Relaxed surfaces of CuGaGeS4 (I-4)

Miller indices refer to the conventional cell with roughly a = 5.3 Å, c = 10.3 Å. A slab's termination, or an adsorbate's site, needn't be the most stable one. Unless it was free, the lattice is the bulk crystal's, which may come from another functional.

A (101) slab (3 Cu, 3 Ga, 3 Ge and 12 S atoms), relaxed in r2SCAN with the first 7 atoms held:
21
Lattice="5.2456 0 0 -2.6228 5.7589 0 0 0 27.5948" pbc="T T F"
S 1.242 1.614 11.74
Ga 0 5.652 12.352
S -1.329 3.908 13.011
Ge 0 2.175 13.52
S 4.004 0.404 14.106
S 1.329 2.776 15.222
Cu 2.623 0.981 15.855
S 1.299 3.956 7.136
S 1.347 0.455 8.001
Ga 2.348 2.389 8.285
Ge 0.021 4.626 8.822
S -1.111 2.766 9.515
S 1.338 5.189 10.525
Cu 2.635 3.356 11.161
S -1.381 4.992 16.415
Ga -0.018 3.273 17.062
S 3.915 1.511 17.655
Ge -2.55 5.598 18.285
S 1.452 3.734 18.763
Cu -0.047 4.9 19.736
S 0.954 0.415 20.167

A (100) slab (4 Cu, 4 Ga, 4 Ge and 16 S atoms), relaxed in r2SCAN:
28
Lattice="5.2456 0 0 0 10.254 0 0 0 24.7706" pbc="T T F"
S 1.392 6.29 6.872
S 4.034 9.064 7.195
Ga 0.177 7.464 8.164
Cu 2.373 5.523 8.675
Ge 3.037 9.847 8.898
S 3.955 1.444 9.645
S 1.251 3.841 9.728
S 4.011 6.495 9.782
S 1.301 8.959 9.786
Cu 5.203 0.056 11.031
Ge 5.245 5.159 11.047
Ga 2.582 2.613 11.109
S 1.351 6.442 12.325
S 1.272 1.315 12.446
S 4.008 3.856 12.403
S 3.861 8.983 12.368
Ge 2.624 0.032 13.724
Cu 2.666 5.183 13.739
Ga 0.041 7.74 13.662
S 3.858 1.368 14.988
S 1.322 3.832 14.985
S 1.372 8.968 15.043
S 3.913 6.571 15.126
Ge 4.831 4.72 15.873
Cu 0.25 0.396 16.096
Ga 2.446 2.337 16.606
S 3.835 3.937 17.575
S 1.231 1.163 17.898

A (110) slab (4 Cu, 4 Ga, 4 Ge and 16 S atoms), relaxed in r2SCAN with the first 14 atoms held:
28
Lattice="6.3281 0 0 -1.9797 6.0104 0 0 0 27.2208" pbc="T T F"
Cu 0 0 10.841
S 0.047 2.301 10.779
Ge 2.174 3.005 10.841
S 2.178 5.246 10.902
S 3.2 2.187 12.658
Ga -0.99 3.005 12.695
S -0.882 5.292 12.732
S 2.221 5.306 14.488
Ge 0 0 14.55
S 0.004 2.241 14.612
Cu 2.174 3.005 14.55
Ga 3.164 0 16.405
S 3.272 2.287 16.442
S -0.954 5.192 16.368
S 0.262 2.092 6.49
S 2.194 5.339 7.071
Cu 1.898 3.142 7.484
Ge 6.049 0.445 7.717
S -0.988 5.082 8.922
S 3.259 2.244 9.017
Ga 1.105 5.964 9.008
S 0.073 2.2 18.206
Ge 2.156 2.984 18.289
S 2.205 5.233 18.295
Cu -1.905 5.862 18.443
Ga 5.119 3.436 19.624
S 3.244 2.291 20.058
S -0.755 5.394 20.289

A (121) slab (5 Cu, 5 Ga, 5 Ge and 20 S atoms), relaxed in r2SCAN with the first 13 atoms held:
35
Lattice="6.3281 0 0 0.1944 9.7488 0 0 0 25.2795" pbc="T T F"
S 4.301 6.277 11.138
Ge 2.174 5.602 11.349
S 3.128 0.108 11.644
Ga 1.184 9.087 11.921
S 2.17 3.506 12.145
Cu 6.328 2.823 12.492
S 1.076 6.957 12.757
S 6.281 0.718 13.425
Ge 4.154 0.043 13.636
S 5.303 4.299 13.93
Ga 3.164 3.528 14.208
S 4.345 7.697 14.431
Cu 2.174 7.013 14.779
S 5.248 1.331 7.092
S 4.336 5.105 7.536
Ga 3.411 0.399 7.915
S 3.135 8.074 8.174
Cu 2.537 4.256 8.314
S 2.04 2.102 8.548
Ge 6.294 1.405 9.032
S 1.106 5.626 9.374
Ga 5.245 4.871 9.551
S 6.487 9.06 9.861
Cu 4.232 8.411 10.08
S 5.25 2.751 10.476
S 3.035 1.388 15.03
S 2.11 4.9 15.712
Ge 6.284 4.225 15.991
S 1.151 8.361 16.256
Ga 5.284 7.697 16.546
Cu 4.507 1.218 16.737
S 0.062 2.266 16.952
S 5.247 5.608 17.378
S 4.241 9.156 17.991
Ge 1.915 9.414 18.087
